Relaxed structures: GaN/Al0.375Ga0.625N on ZnO(10−10)

Each layer is strained to the substrate's lattice, and an alloy is one quasirandom cell.

A superlattice of the two layers (Al12Ga52N64), relaxed in r2SCAN:
128
Lattice="10.428 0 0 0 6.456 0 0 0 21.7071" pbc="T T T"
N 0.662 1.617 0.933
Ga 3.91 1.619 0.917
N 5.873 1.615 0.936
Ga 9.124 1.611 0.908
N 0.653 4.839 0.929
Ga 3.921 4.837 0.912
N 5.893 4.841 0.886
Ga 9.115 4.846 0.9
N 8.481 0 1.815
Ga 1.303 3.23 1.827
N 3.268 3.231 1.818
Ga 6.518 3.233 1.818
N 8.481 3.228 1.805
Ga 1.302 6.453 1.823
N 3.269 6.453 1.805
Ga 6.518 6.451 1.816
Ga 9.124 3.228 3.65
Ga 3.91 6.455 3.649
N 0.66 -0.001 3.662
Ga 9.125 0 3.653
N 0.658 3.228 3.664
Ga 3.912 3.229 3.654
N 5.875 3.231 3.658
N 5.873 6.453 3.656
N 3.266 1.613 4.547
N 3.265 4.843 4.548
Ga 1.303 1.614 4.559
Ga 6.518 1.614 4.552
N 8.481 1.615 4.553
Ga 1.303 4.841 4.56
Ga 6.519 4.842 4.557
N 8.481 4.842 4.554
N 0.659 1.615 6.399
Ga 3.912 1.614 6.385
N 5.875 1.614 6.393
Ga 9.125 1.614 6.396
N 0.659 4.841 6.399
Ga 3.912 4.842 6.386
N 5.874 4.842 6.395
Ga 9.125 4.842 6.397
Ga 1.304 0 7.292
N 3.267 0 7.28
Ga 6.519 0 7.291
N 8.481 0 7.299
Ga 1.304 3.228 7.299
N 3.268 3.228 7.284
Ga 6.519 3.228 7.292
N 8.482 3.228 7.3
Ga 3.912 0 9.117
Ga 9.123 -0.001 9.143
N 0.66 3.228 9.139
Ga 3.911 3.228 9.124
N 5.877 3.229 9.13
Ga 9.124 3.228 9.143
N 0.657 6.455 9.125
N 5.878 6.455 9.129
Ga 1.295 1.608 10.032
N 3.26 1.611 10.011
Ga 6.528 1.614 10.021
Ga 1.295 4.848 10.034
N 3.261 4.845 10.014
Ga 6.527 4.842 10.029
N 8.497 1.616 10.067
N 8.497 4.84 10.069
Ga 3.896 1.605 11.847
N 5.866 1.615 11.849
N 0.617 1.57 11.87
Al 9.128 1.612 11.85
N 5.869 4.841 11.864
Al 9.128 4.844 11.854
N 0.618 4.885 11.872
Ga 3.897 4.851 11.852
Al 1.285 0.001 12.73
Ga 6.527 0.006 12.738
N 8.504 0.001 12.679
Ga 1.264 3.227 12.725
N 3.237 3.227 12.714
Ga 6.548 3.222 12.732
N 8.541 3.226 12.72
N 3.211 0.001 12.763
N 0.662 0.002 14.514
Al 3.901 0.004 14.53
Ga 9.121 0.006 14.538
Ga 3.916 3.224 14.535
Al 9.102 3.222 14.541
N 5.835 0.041 14.57
N 0.589 3.225 14.552
N 5.896 3.189 14.57
Ga 1.293 1.617 15.423
N 3.269 1.581 15.391
Al 6.519 1.61 15.428
N 8.448 1.646 15.427
Ga 1.292 4.838 15.419
Ga 6.52 4.847 15.417
N 8.504 4.811 15.424
N 3.276 4.874 15.385
Ga 3.905 1.617 17.231
N 5.887 1.612 17.209
Al 9.115 1.619 17.214
Ga 3.894 4.838 17.233
N 5.865 4.844 17.244
Al 9.126 4.838 17.218
N 0.61 1.654 17.256
N 0.62 4.803 17.257
N 8.502 3.23 18.047
Ga 1.262 0.002 18.113
N 3.237 0.002 18.105
Ga 6.547 0 18.114
Al 1.282 3.227 18.109
N 3.212 3.225 18.139
Ga 6.526 3.228 18.117
N 8.542 6.455 18.082
N 0.662 3.23 19.891
Al 3.901 3.231 19.91
Ga 9.121 3.234 19.902
N 5.831 3.265 19.95
Al 9.105 6.45 19.902
N 0.591 6.453 19.945
Ga 3.916 6.453 19.925
N 5.891 6.421 19.952
Ga 1.301 1.615 20.801
Ga 6.512 1.62 20.806
N 8.488 1.581 20.763
N 3.282 1.65 20.776
Ga 1.302 4.84 20.802
N 3.274 4.805 20.777
Al 6.51 4.837 20.806
N 8.431 4.876 20.763
